Relaxed crystal structures

HfTi5Cr6Ge6 (Amm2), relaxed in r2SCAN:
{"group": "Amm2", "cell": {"a": 7.19, "b": 11.536, "c": 6.649}, "sites": [["Hf", "2a", 0, 0, 0.5906], ["Ti", "2b", 0.5, 0, 0.5876], ["Ti", "4d", 0, 0.2931, 0.7078], ["Ti", "4e", 0.5, 0.2957, 0.7051], ["Cr", "4c", 0.2639, 0, 0.2517], ["Cr", "8f", 0.2458, 0.1246, 0.8759], ["Ge", "8f", 0.254, 0.331, -0.0004], ["Ge", "2a", 0, 0, 0.0185], ["Ge", "2b", 0.5, 0, -0.0099]]}

MgTi5Cr6Ge6 (Amm2), relaxed in r2SCAN:
{"group": "Amm2", "cell": {"a": 7.186, "b": 11.607, "c": 6.644}, "sites": [["Mg", "2a", 0, 0, 0.5865], ["Ti", "2b", 0.5, 0, 0.5859], ["Ti", "4d", 0, 0.2953, 0.708], ["Ti", "4e", 0.5, 0.2969, 0.7017], ["Cr", "4c", 0.2622, 0, 0.2509], ["Cr", "8f", 0.2432, 0.1267, 0.8767], ["Ge", "8f", 0.2561, 0.332, 0.0002], ["Ge", "2a", 0, 0, 0.0152], ["Ge", "2b", 0.5, 0, -0.0142]]}

HfTi5Cr6Ge6 (P21/m), relaxed in r2SCAN:
{"group": "P2_1/m", "cell": {"a": 6.563, "b": 10.808, "c": 7.852, "beta": 89.96}, "sites": [["Hf", "2e", 0.04, 0.75, 0.6685], ["Ti", "4f", 0.0408, 0.0819, 0.6703], ["Ti", "2e", 0.5406, 0.75, 0.8302], ["Ti", "4f", 0.5394, 0.0848, 0.8309], ["Cr", "2e", 0.13, 0.75, 0.0576], ["Cr", "4f", 0.1282, 0.0836, 0.0587], ["Cr", "2e", 0.6291, 0.75, 0.442], ["Cr", "4f", 0.629, 0.0842, 0.4412], ["Ge", "2e", 0.7516, 0.75, 0.1395], ["Ge", "4f", 0.7462, 0.0812, 0.1364], ["Ge", "2e", 0.2517, 0.75, 0.3575], ["Ge", "4f", 0.2559, 0.0799, 0.3603]]}

HfTi5Cr6Ge6 (P-62m), relaxed in r2SCAN:
{"group": "P-62m", "cell": {"a": 6.661, "c": 21.483}, "sites": [["Hf", "3f", 0.5864, 0, 0], ["Ti", "6i", 0.5899, 0, 0.1703], ["Ti", "6i", 0.5897, 0, 0.3352], ["Ti", "3g", 0.5896, 0, 0.5], ["Cr", "6i", 0.2471, 0, 0.0871], ["Cr", "6i", 0.2518, 0, 0.2527], ["Cr", "6i", 0.2517, 0, 0.4175], ["Ge", "4h", "1/3", "2/3", 0.0886], ["Ge", "4h", "1/3", "2/3", 0.2528], ["Ge", "4h", "1/3", "2/3", 0.4176], ["Ge", "1a", 0, 0, 0], ["Ge", "2e", 0, 0, 0.1704], ["Ge", "2e", 0, 0, 0.3351], ["Ge", "1b", 0, 0, 0.5]]}
